Relaxed crystal structures

V3(PO4)4 (P21/c), relaxed in r2SCAN+U:
{"group": "P2_1/c", "cell": {"a": 8.216, "b": 5.053, "c": 15.248, "beta": 114.4}, "sites": [["V", "2a", 0, 0, 0], ["V", "4e", 0.3197, 0.1026, 0.3028], ["P", "4e", 0.0312, 0.5027, 0.1461], ["P", "4e", 0.4289, 0.074, 0.1184], ["O", "4e", 0.0285, 0.7034, 0.935], ["O", "4e", 0.0633, 0.7241, 0.6146], ["O", "4e", 0.1247, 0.0157, 0.3208], ["O", "4e", 0.1987, 0.0836, 0.7318], ["O", "4e", 0.2467, 0.0999, 0.0351], ["O", "4e", 0.41, 0.0415, 0.2153], ["O", "4e", 0.4528, 0.6934, 0.8768], ["O", "4e", 0.4844, 0.1866, 0.8949]]}
